Relaxed structures: Fm-3m NiSi2(111) on C2/m Y2Si2O7(110)

6 cells of NiSi2(111) on 3 of Y2Si2O7(110), with [10-1] along [1-1-2]; the film is strained by +3.4% and +2.3% in the plane and −1.6% along its normal. The learned potential PET-MAD placed the film on the substrate, for up to three pairs of terminations. DFT then relaxed up to 6 Å on each side of the interface, with the rest of the substrate held and the rest of the film rigid, and the same atoms of each slab alone.

The interface (24 Ni, 84 O, 72 Si and 24 Y atoms), relaxed in r2SCAN+rVV10:
204
Lattice="-5.4169 5.6056 0 -8.7362 -5.6056 0 0 0 46.08" pbc="T T F"
O -9.128 -2.878 6.625
O -9.827 2.728 6.625
O -5.109 2.728 6.625
O -11.315 0.401 6.886
O -6.598 0.401 6.886
O -1.88 0.401 6.886
Y -12.317 -1.481 7.237
Y -7.6 -1.481 7.237
Y -2.882 -1.481 7.237
Si -9.954 -3.903 7.569
Si -10.653 1.703 7.569
Si -5.935 1.703 7.569
O -11.086 -2.922 8.296
O -6.369 -2.922 8.296
O -7.068 2.684 8.296
O -9.001 -4.424 8.826
O -9.7 1.182 8.826
O -4.983 1.182 8.826
O -13.012 -1.078 9.238
O -8.294 -1.078 9.238
O -3.577 -1.078 9.238
Si -13.89 0.114 9.945
Si -9.172 0.114 9.945
Si -4.455 0.114 9.945
Y -11.562 -2.514 10.44
Y -6.844 -2.514 10.44
Y -7.544 3.091 10.44
O -10.412 -0.574 10.738
O -5.694 -0.574 10.738
O -0.977 -0.574 10.738
O -7.557 -4.586 10.945
O -8.256 1.02 10.945
O -3.538 1.02 10.945
O -10.114 -3.242 12.09
O -5.396 -3.242 12.09
O -7.99 -1.589 12.119
O -3.272 -1.589 12.119
O -6.095 2.363 12.09
O -3.971 4.017 12.119
Y -11.533 0.287 12.518
Y -6.815 0.287 12.518
Y -2.098 0.287 12.518
Si -9.19 -2.243 12.991
Si -4.472 -2.243 12.991
Si -5.171 3.362 12.991
O -10.114 -1.099 13.699
O -5.396 -1.099 13.699
O -6.095 4.506 13.699
O -8.475 -3.125 14.165
O -9.174 2.48 14.165
O -4.457 2.48 14.165
O -12.253 0.454 14.632
O -7.535 0.454 14.632
O -2.818 0.454 14.632
Si -7.76 -4.007 15.34
Si -8.46 1.598 15.34
Si -3.742 1.598 15.34
Y -10.834 -0.932 15.813
Y -6.116 -0.932 15.813
Y -6.815 4.674 15.813
O -8.96 -4.662 16.211
O -6.836 -3.008 16.241
O -9.659 0.944 16.211
O -4.942 0.944 16.211
O -7.535 2.597 16.241
O -2.818 2.597 16.241
O -9.415 -1.68 17.473
O -4.697 -1.68 17.473
O -12.008 -0.026 17.503
O -7.291 -0.026 17.503
O -2.573 -0.026 17.503
O -5.396 3.926 17.473
Y -10.135 -3.756 17.901
Y -10.834 1.849 17.901
Y -6.116 1.849 17.901
Si -13.208 -0.68 18.374
Si -8.49 -0.68 18.374
Si -3.773 -0.68 18.374
O -8.715 -5.142 19.082
O -9.415 0.463 19.082
O -4.697 0.463 19.082
O -12.493 -1.563 19.549
O -7.776 -1.563 19.549
O -3.058 -1.563 19.549
O -6.137 -3.588 20.015
O -6.836 2.017 20.015
O -2.119 2.017 20.015
Si -11.779 -2.445 20.723
Si -7.061 -2.445 20.723
Si -7.76 3.161 20.723
Y -10.135 0.631 21.196
Y -5.417 0.631 21.196
Y -0.699 0.631 21.196
O -8.261 -3.099 21.595
O -10.855 -1.446 21.624
O -6.137 -1.446 21.624
O -8.96 2.506 21.595
O -4.242 2.506 21.595
O -6.836 4.16 21.624
O -8.753 -0.077 22.713
O -13.406 -0.098 22.754
O -3.99 -0.1 22.791
O -11.236 1.523 22.939
O -6.541 1.486 22.966
O -1.775 1.451 23.018
Y -9.36 -2.182 23.305
Y -4.706 -2.166 23.326
Y -5.357 3.407 23.262
Si -12.458 0.804 23.722
Si -7.833 0.835 23.703
Si -3.039 0.781 23.785
O -7.84 -3.602 24.489
O -8.641 2.047 24.452
O -3.859 1.982 24.517
O -7.371 -0.44 24.662
O -11.842 -0.34 24.738
O -2.567 -0.404 24.865
O -5.706 3.92 25.375
O -9.917 -1.938 25.5
O -5.322 -1.663 25.63
Si -10.864 -0.706 25.998
Si -1.404 -0.682 25.998
Si -6.441 -0.516 26.016
O -6.055 0.983 26.36
O -10.082 0.56 26.508
O -0.826 0.692 26.506
Y -8.39 -3.154 26.573
Y -4.537 2.417 26.565
Y -9.234 2.481 26.6
O -11.878 -1.341 27.164
O -7.493 -1.057 27.201
O -7.491 3.936 27.173
Si -7.957 -0.414 28.797
Si -7.036 3.53 28.848
Si -11.874 -1.209 28.896
Si -4.2 0.612 28.946
Si -5.422 -3.121 28.972
Si -9.222 -4.045 29.184
Ni -8.516 1.812 29.559
Ni -4.847 2.883 29.586
Ni -9.699 -1.835 29.671
Ni -12.448 0.94 29.704
Ni -5.818 -0.945 29.783
Ni -2.084 0.033 29.84
Si -3.68 -1.594 30.337
Si -10.229 0.355 30.277
Si -6.366 1.233 30.291
Si -2.678 2.228 30.341
Si -7.509 -2.45 30.376
Si -5.34 5.001 30.352
Si -9.706 -1.826 31.94
Si -8.566 1.874 31.866
Si -4.798 2.848 31.9
Si -5.875 -0.897 32.011
Si -12.407 0.97 31.968
Si -2.072 0.027 32.051
Ni -7.525 -2.443 32.716
Ni -3.698 -1.563 32.705
Ni -10.228 0.362 32.681
Ni -6.397 1.288 32.699
Ni -2.63 2.239 32.704
Ni -5.295 5.023 32.727
Si -9.174 -3.996 33.426
Si -5.349 -3.082 33.434
Si -11.866 -1.192 33.433
Si -8.053 -0.254 33.422
Si -4.237 0.65 33.43
Si -6.934 3.455 33.432
Si -7.507 -2.444 35.032
Si -3.692 -1.51 35.032
Si -10.215 0.359 35.032
Si -6.401 1.293 35.032
Si -2.586 2.227 35.032
Si -5.294 5.03 35.032
Ni -9.15 -3.994 35.738
Ni -5.335 -3.059 35.738
Ni -11.858 -1.191 35.738
Ni -8.043 -0.257 35.738
Ni -4.228 0.678 35.738
Ni -6.937 3.481 35.738
Si -9.685 -1.81 36.487
Si -5.87 -0.875 36.487
Si -2.055 0.059 36.487
Si -12.393 0.993 36.487
Si -8.579 1.927 36.487
Si -4.764 2.862 36.487
Si -9.15 -3.996 38.099
Si -5.335 -3.062 38.099
Si -11.858 -1.193 38.099
Si -8.043 -0.259 38.099
Si -4.228 0.675 38.099
Si -6.937 3.478 38.099
Ni -9.685 -1.81 38.767
Ni -5.87 -0.876 38.767
Ni -2.055 0.059 38.767
Ni -12.394 0.993 38.767
Ni -8.579 1.927 38.767
Ni -4.764 2.861 38.767
Si -7.511 -2.428 39.494
Si -3.696 -1.494 39.494
Si -10.219 0.375 39.494
Si -6.404 1.309 39.494
Si -2.59 2.243 39.494
Si -5.298 5.046 39.494

The strained slab of Fm-3m NiSi2(111) alone (24 Ni and 48 Si atoms), relaxed in r2SCAN+rVV10:
72
Lattice="-5.4169 5.6056 0 -8.7362 -5.6056 0 0 0 24" pbc="T T F"
Si -9.16 -4.045 6.747
Si -5.345 -3.111 6.747
Si -11.869 -1.242 6.747
Si -8.054 -0.308 6.747
Si -4.239 0.626 6.747
Si -6.947 3.429 6.747
Ni -9.692 -1.869 7.445
Ni -5.877 -0.935 7.445
Ni -2.062 0 7.445
Ni -12.401 0.934 7.445
Ni -8.586 1.868 7.445
Ni -4.771 2.802 7.445
Si -7.519 -2.484 8.102
Si -3.704 -1.55 8.102
Si -10.227 0.319 8.102
Si -6.412 1.253 8.102
Si -2.598 2.187 8.102
Si -5.306 4.99 8.102
Si -9.702 -1.863 9.713
Si -5.887 -0.928 9.713
Si -2.072 0.006 9.714
Si -12.41 0.94 9.713
Si -8.595 1.874 9.713
Si -4.78 2.809 9.713
Ni -7.525 -2.482 10.461
Ni -3.71 -1.548 10.461
Ni -10.233 0.321 10.461
Ni -6.419 1.255 10.461
Ni -2.604 2.189 10.461
Ni -5.312 4.992 10.461
Si -9.164 -4.036 11.203
Si -5.349 -3.102 11.203
Si -11.873 -1.233 11.204
Si -8.058 -0.299 11.203
Si -4.243 0.635 11.203
Si -6.951 3.438 11.203
Si -7.514 -2.478 12.799
Si -3.699 -1.544 12.799
Si -10.222 0.325 12.799
Si -6.407 1.259 12.799
Si -2.592 2.193 12.799
Si -5.301 4.996 12.799
Ni -9.156 -4.028 13.506
Ni -5.342 -3.093 13.506
Ni -11.865 -1.225 13.506
Ni -8.05 -0.291 13.506
Ni -4.235 0.644 13.506
Ni -6.944 3.446 13.506
Si -9.692 -1.844 14.255
Si -5.877 -0.909 14.255
Si -2.062 0.025 14.255
Si -12.4 0.959 14.255
Si -8.585 1.893 14.255
Si -4.77 2.828 14.255
Si -9.156 -4.03 15.866
Si -5.341 -3.096 15.866
Si -11.865 -1.228 15.866
Si -8.05 -0.293 15.866
Si -4.235 0.641 15.866
Si -6.943 3.444 15.866
Ni -9.692 -1.844 16.535
Ni -5.877 -0.91 16.535
Ni -2.062 0.025 16.535
Ni -12.4 0.959 16.535
Ni -8.586 1.893 16.535
Ni -4.771 2.827 16.535
Si -7.518 -2.462 17.262
Si -3.703 -1.528 17.262
Si -10.226 0.34 17.262
Si -6.411 1.275 17.262
Si -2.596 2.209 17.262
Si -5.305 5.012 17.262
